Relaxed surfaces of Hf4Ir2Pd2Sn2AsSb (R3m)

Miller indices refer to the conventional cell with roughly a = 4.4 Å, c = 43.4 Å. A slab's termination, or an adsorbate's site, needn't be the most stable one. Unless it was free, the lattice is the bulk crystal's, which may come from another functional.

A (0001) slab (1 As, 4 Hf, 2 Ir, 2 Pd, 1 Sb and 2 Sn atoms), relaxed in r2SCAN with the first 6 atoms held:
12
Lattice="4.4291 0 0 -2.2145 3.8357 0 0 0 27.7257" pbc="T T F"
Sn 0 2.557 11.092
Pd 2.215 1.279 12.021
Hf 0 0 12.922
Sn 2.215 1.279 14.746
Pd 0 0 15.698
Hf 0 2.557 16.594
As 0 0 7.83
Ir 0 2.557 8.399
Hf 2.215 1.279 9.223
Sb 0 0 18.431
Ir 0 2.557 19.315
Hf 2.215 1.279 20.169

A (11-20) slab (5 As, 20 Hf, 10 Ir, 10 Pd, 5 Sb and 10 Sn atoms), relaxed in r2SCAN:
60
Lattice="7.6714 0 0 2.5571 14.4658 0 0 0 23.8581" pbc="T T F"
Sn 7.504 5.344 7.221
Sn 2.462 9.048 7.202
Sb 5.066 12.759 7.268
Pd 2.54 6.194 7.531
Pd 5.146 9.922 7.508
Hf 7.707 10.889 7.524
Hf 7.672 0.015 7.617
As 5.06 1.775 7.584
Hf 5.069 7.175 7.572
Hf 2.587 3.403 7.655
Ir 7.737 13.527 7.685
Ir 7.768 2.594 7.792
Hf 1.311 7.14 9.612
Hf 3.903 10.816 9.611
Hf 6.359 3.446 9.747
Sn 3.85 5.327 9.726
Pd 6.376 6.285 9.694
Sn 6.445 8.986 9.675
Pd 8.983 9.919 9.676
Sb 9.005 12.603 9.746
Ir 3.832 13.535 9.725
Hf 6.408 14.433 9.701
As 1.296 1.692 9.79
Ir 3.755 2.613 9.811
As 5.109 1.694 11.929
Ir 7.649 2.578 11.929
Hf 2.483 3.509 11.929
Sn 7.654 5.357 11.929
Pd 2.554 6.28 11.929
Hf 5.118 7.184 11.929
Sn 2.573 8.997 11.929
Pd 5.152 9.906 11.929
Hf 7.703 10.796 11.929
Sb 5.136 12.618 11.929
Ir 7.704 13.488 11.929
Hf 2.563 14.438 11.929
Ir 3.755 2.613 14.047
As 1.296 1.692 14.068
Hf 6.359 3.446 14.111
Sn 3.85 5.327 14.132
Sb 9.005 12.603 14.112
Ir 3.832 13.535 14.133
Pd 6.376 6.285 14.164
Hf 1.311 7.14 14.246
Sn 6.445 8.986 14.183
Pd 8.983 9.919 14.182
Hf 3.903 10.816 14.248
Hf 6.408 14.433 14.157
Ir 7.768 2.594 16.066
Hf 7.672 0.015 16.241
Hf 2.587 3.403 16.204
Ir 7.737 13.527 16.174
As 5.06 1.775 16.274
Pd 2.54 6.194 16.327
Hf 5.069 7.175 16.287
Hf 7.707 10.889 16.334
Pd 5.146 9.922 16.35
Sn 7.504 5.344 16.638
Sb 5.066 12.759 16.59
Sn 2.462 9.048 16.656

A (10-14) slab (3 As, 12 Hf, 6 Ir, 6 Pd, 3 Sb and 6 Sn atoms), relaxed in r2SCAN with the first 12 atoms held:
36
Lattice="4.4291 0 0 0 15.3433 0 0 0 24.0919" pbc="T T F"
Sn 2.215 3.744 11.149
Sn 0 7.615 11.136
Sb 2.215 11.507 11.116
As 0 15.274 11.141
Pd 0 5.046 12.045
Pd 2.215 8.939 12.024
Ir 0 12.765 12.028
Ir 2.215 1.163 12.061
Hf 2.215 6.321 12.95
Hf 0 10.21 12.931
Hf 2.215 14.06 12.926
Hf 0 2.413 12.976
Sb 0 10.265 7.545
Sn 0 2.423 7.708
Sn 2.215 6.335 7.709
As 2.215 14.037 7.941
Pd 2.215 3.748 8.419
Pd 0 7.668 8.402
Ir 2.215 11.537 8.458
Ir 0 15.237 8.566
Hf 2.215 8.97 9.243
Hf 0 5.049 9.258
Hf 0 12.759 9.32
Hf 2.215 1.147 9.375
As 2.215 1.175 14.725
Sb 0 12.765 14.736
Sn 0 5.048 14.767
Sn 2.215 8.921 14.769
Ir 0 2.41 15.627
Ir 2.215 14.039 15.661
Pd 2.215 6.338 15.759
Pd 0 10.226 15.756
Hf 2.215 3.64 16.384
Hf 0 7.633 16.475
Hf 2.215 11.545 16.51
Hf 0 15.299 16.47

A (10-11) slab (3 As, 12 Hf, 6 Ir, 6 Pd, 3 Sb and 6 Sn atoms), relaxed in r2SCAN with the first 15 atoms held:
36
Lattice="4.4291 0 0 -2.2145 14.5222 0 0 0 26.9482" pbc="T T F"
Sn 2.215 9.059 11.321
Pd 2.215 6.344 11.561
Hf 2.215 3.562 11.807
Sb 0 12.833 12.271
Pd 0 10.12 12.511
Hf 0 7.354 12.755
As 0 1.953 13.232
Ir 2.215 13.824 13.467
Hf 2.215 11.125 13.705
Sn 2.215 5.644 14.19
Ir 2.215 2.918 14.431
Hf 2.215 0.333 14.659
Sn 0 9.396 15.142
Pd 0 6.682 15.381
Hf 0 3.9 15.627
Sn 0 8.686 7.506
Pd 0 6.068 7.792
Sb 2.215 12.466 8.491
Pd 2.215 9.714 8.679
Hf 2.215 7.026 8.933
Ir 0 13.483 9.7
As 2.215 1.529 9.811
Hf 0 10.788 9.811
Sn 0 5.216 10.329
Ir 0 2.512 10.726
Hf 2.215 14.464 10.834
Sb 2.215 13.109 16.08
Pd 2.215 10.397 16.434
Hf 2.215 7.662 16.697
As 2.215 2.204 16.971
Ir 0 14.103 17.293
Hf 0 11.467 17.497
Ir 0 3.153 18.146
Sn 0 6.112 18.087
Hf 0 0.59 18.399
Hf 2.215 4.305 18.912

A (1 0 -1 16) slab (5 As, 20 Hf, 10 Ir, 10 Pd, 5 Sb and 10 Sn atoms), relaxed in r2SCAN with the first 12 atoms held:
60
Lattice="4.4291 0 0 0 25.0549 0 0 0 23.9835" pbc="T T F"
Sb 0 3.132 11.929
Ir 2.215 4.684 11.948
Hf 0 6.261 11.933
Pd 2.215 23.482 11.939
Hf 0 25.043 11.945
As 0 9.353 11.989
Ir 2.215 10.891 12.029
Sn 0 15.603 12.009
Pd 2.215 17.183 11.988
Hf 0 18.747 11.991
Sn 0 21.888 11.978
Hf 0 12.439 12.054
Sn 0 9.185 7.328
Sn 0 15.473 7.306
Sb 0 21.804 7.277
As 0 3.035 7.528
Hf 0 0.064 7.567
Pd 2.215 10.895 7.636
Pd 2.215 17.197 7.595
Hf 0 18.721 7.592
Hf 0 6.19 7.749
Hf 0 12.437 7.656
Ir 2.215 23.535 7.66
Ir 2.215 4.754 7.813
Sb 2.215 0.023 9.747
Hf 2.215 3.142 9.692
Hf 2.215 15.613 9.732
Pd 0 20.318 9.724
Hf 2.215 21.935 9.656
Ir 0 1.501 9.763
As 2.215 6.276 9.796
Ir 0 7.762 9.828
Hf 2.215 9.322 9.822
Sn 2.215 12.479 9.805
Pd 0 14.023 9.77
Sn 2.215 18.766 9.765
Sb 2.215 6.309 14.123
Sn 2.215 0.016 14.17
Pd 0 1.572 14.162
Hf 2.215 3.177 14.22
Ir 0 7.8 14.156
Hf 2.215 9.438 14.216
As 2.215 12.508 14.185
Ir 0 13.944 14.185
Sn 2.215 18.745 14.208
Pd 0 20.294 14.226
Hf 2.215 15.527 14.275
Hf 2.215 21.907 14.254
Ir 2.215 11.046 16.193
Hf 0 0.008 16.329
Pd 2.215 4.786 16.304
Hf 0 6.349 16.316
Hf 0 12.54 16.306
Ir 2.215 17.079 16.281
Hf 0 18.559 16.347
Pd 2.215 23.516 16.34
As 0 15.446 16.452
Sn 0 3.038 16.634
Sb 0 9.327 16.602
Sn 0 21.773 16.644

A (11-23) slab (5 As, 20 Hf, 10 Ir, 10 Pd, 5 Sb and 10 Sn atoms), relaxed in r2SCAN with the first 22 atoms held:
60
Lattice="7.6714 0 0 -1.2786 14.6344 0 0 0 25.8089" pbc="T T F"
As 1.279 0.71 11.058
Ir 3.836 1.555 11.187
Hf 6.393 2.418 11.319
Sn 3.836 4.26 11.601
Pd 6.393 5.179 11.742
Hf 1.279 6.069 11.878
Sn 6.393 7.872 12.154
Pd 1.279 8.813 12.298
Hf 3.836 9.699 12.434
Sb 1.279 11.506 12.71
Ir 3.836 12.378 12.844
Hf 6.393 13.289 12.983
As 5.114 0.375 13.247
Ir 0 1.22 13.376
Hf 2.557 2.083 13.508
Sn 0 3.925 13.79
Pd 2.557 4.843 13.931
Hf 5.114 5.734 14.067
Sn 2.557 7.537 14.343
Pd 5.114 8.478 14.487
Hf 0 9.364 14.623
Sb 5.114 11.171 14.899
Sn 6.098 8.783 7.475
Pd 1.178 9.616 8.013
Hf 3.738 10.499 8.12
Sb 1.217 12.408 8.062
Ir 3.875 13.033 8.629
Hf 6.376 13.955 8.672
As 5.103 1.078 8.877
Sn -0.115 4.471 9.072
Ir 0.091 1.827 9.226
Hf 2.654 2.659 9.198
Hf 0.035 7.261 9.249
Pd 2.462 5.454 9.575
Hf 5.025 6.322 9.612
Sn 2.645 8.216 9.885
Pd 5.146 9.139 10.097
Hf 0.032 10.173 10.2
Sb 5.135 11.826 10.554
Ir -0.024 12.774 10.663
Hf 2.559 13.617 10.764
Ir -0.034 12.05 15.014
Hf 2.548 12.919 15.2
As 1.284 0.012 15.348
Ir 3.777 0.898 15.472
Hf 6.353 1.737 15.659
Sn 3.876 3.634 15.995
Pd 6.414 4.505 16.102
Hf 1.177 5.431 16.308
Pd 1.246 8.164 16.608
Sn 6.256 7.261 16.784
Hf 3.818 9.09 16.751
Ir 3.877 11.736 17.069
Sb 1.207 10.888 17.317
Hf 6.401 12.647 17.274
Ir 0.116 0.595 17.48
As 3.819 14.367 17.578
Hf 2.663 1.311 17.709
Sn 0.032 3.175 18.197
Pd 2.507 4.006 18.218

A (10-17) slab (4 As, 16 Hf, 8 Ir, 8 Pd, 4 Sb and 8 Sn atoms), relaxed in r2SCAN with the first 18 atoms held:
48
Lattice="4.4291 0 0 -2.2145 17.0106 0 0 0 28.4567" pbc="T T F"
Hf 0 1.599 12.027
Ir 2.215 13.532 12.162
Sn 2.215 8.31 12.386
Hf 0 14.988 12.765
Pd 0 9.793 12.972
Sn 0 4.53 13.221
Hf 2.215 11.227 13.588
Pd 2.215 5.993 13.82
As 2.215 0.803 14.024
Hf 0 7.431 14.433
Ir 0 2.202 14.661
Sb 2.215 14.127 14.801
Hf 2.215 3.618 15.289
Ir 0 15.55 15.424
Sn 0 10.328 15.648
Hf 2.215 17.006 16.027
Pd 2.215 11.811 16.234
Sn 2.215 6.548 16.483
As 0 14.047 7.891
Sb 2.215 10.181 8.317
Ir 2.215 15.296 8.443
Ir 0 11.62 8.942
Hf 0 16.708 8.911
Sn 0 6.355 9.339
Hf 2.215 13.019 9.509
Pd 2.215 7.802 9.715
Sn 2.215 2.511 9.82
Hf 0 9.268 10.244
Pd 0 3.949 10.555
As 2.215 15.86 10.864
Hf 2.215 5.363 11.099
Ir 2.215 0.191 11.443
Sb 0 12.111 11.554
Hf 0 13.265 16.874
Pd 0 7.996 17.085
As 0 2.814 17.275
Hf 2.215 9.457 17.701
Ir 2.215 4.196 17.887
Sb 0 16.155 18.068
Hf 0 5.591 18.491
Ir 0 0.582 18.704
Sn 2.215 12.452 18.901
Hf 2.215 1.986 19.234
Pd 0 13.892 19.613
Sn 0 8.426 19.874
Hf 2.215 15.364 20.085
Pd 2.215 10.101 20.247
Hf 0 11.426 20.705

A (1 0 -1 10) slab (4 As, 16 Hf, 8 Ir, 8 Pd, 4 Sb and 8 Sn atoms), relaxed in r2SCAN with the first 20 atoms held:
48
Lattice="4.4291 0 0 0 19.3063 0 0 0 25.7881" pbc="T T F"
Pd 0 13.201 10.701
Ir 2.215 3.466 10.774
Hf 2.215 14.72 11.066
Hf 0 4.966 11.154
Sn 0 8.057 11.836
Sb 2.215 17.783 11.771
Ir 0 19.29 12.146
Pd 2.215 9.599 12.179
Hf 2.215 1.521 12.493
Hf 0 11.121 12.54
Sn 0 14.181 13.248
As 2.215 4.518 13.257
Ir 0 6.006 13.648
Pd 2.215 15.742 13.575
Hf 0 17.26 13.94
Hf 2.215 7.507 14.028
Sb 0 1.017 14.645
Sn 2.215 10.597 14.71
Ir 2.215 2.524 15.02
Pd 0 12.14 15.053
Sn 0 9.268 7.652
Pd 2.215 10.725 7.928
As 2.215 18.982 7.874
Ir 0 0.999 8.217
Hf 0 12.269 8.251
Hf 2.215 2.486 8.396
Sb 0 15.18 8.698
Sn 2.215 5.466 8.788
Pd 0 7.049 9.289
Ir 2.215 16.75 9.332
Hf 2.215 8.518 9.591
Hf 0 18.188 9.621
Sn 2.215 11.652 10.395
As 0 2.02 10.468
Hf 0 4.063 15.398
Hf 2.215 13.682 15.414
As 0 7.086 16.087
Sn 2.215 16.842 16.097
Ir 2.215 8.519 16.479
Pd 0 18.367 16.543
Hf 0 10.025 16.848
Hf 2.215 0.633 16.866
Sb 2.215 3.441 17.748
Ir 0 5.171 17.684
Sn 0 13.007 17.749
Pd 2.215 14.727 17.816
Hf 0 16.114 18.021
Hf 2.215 6.538 18.089
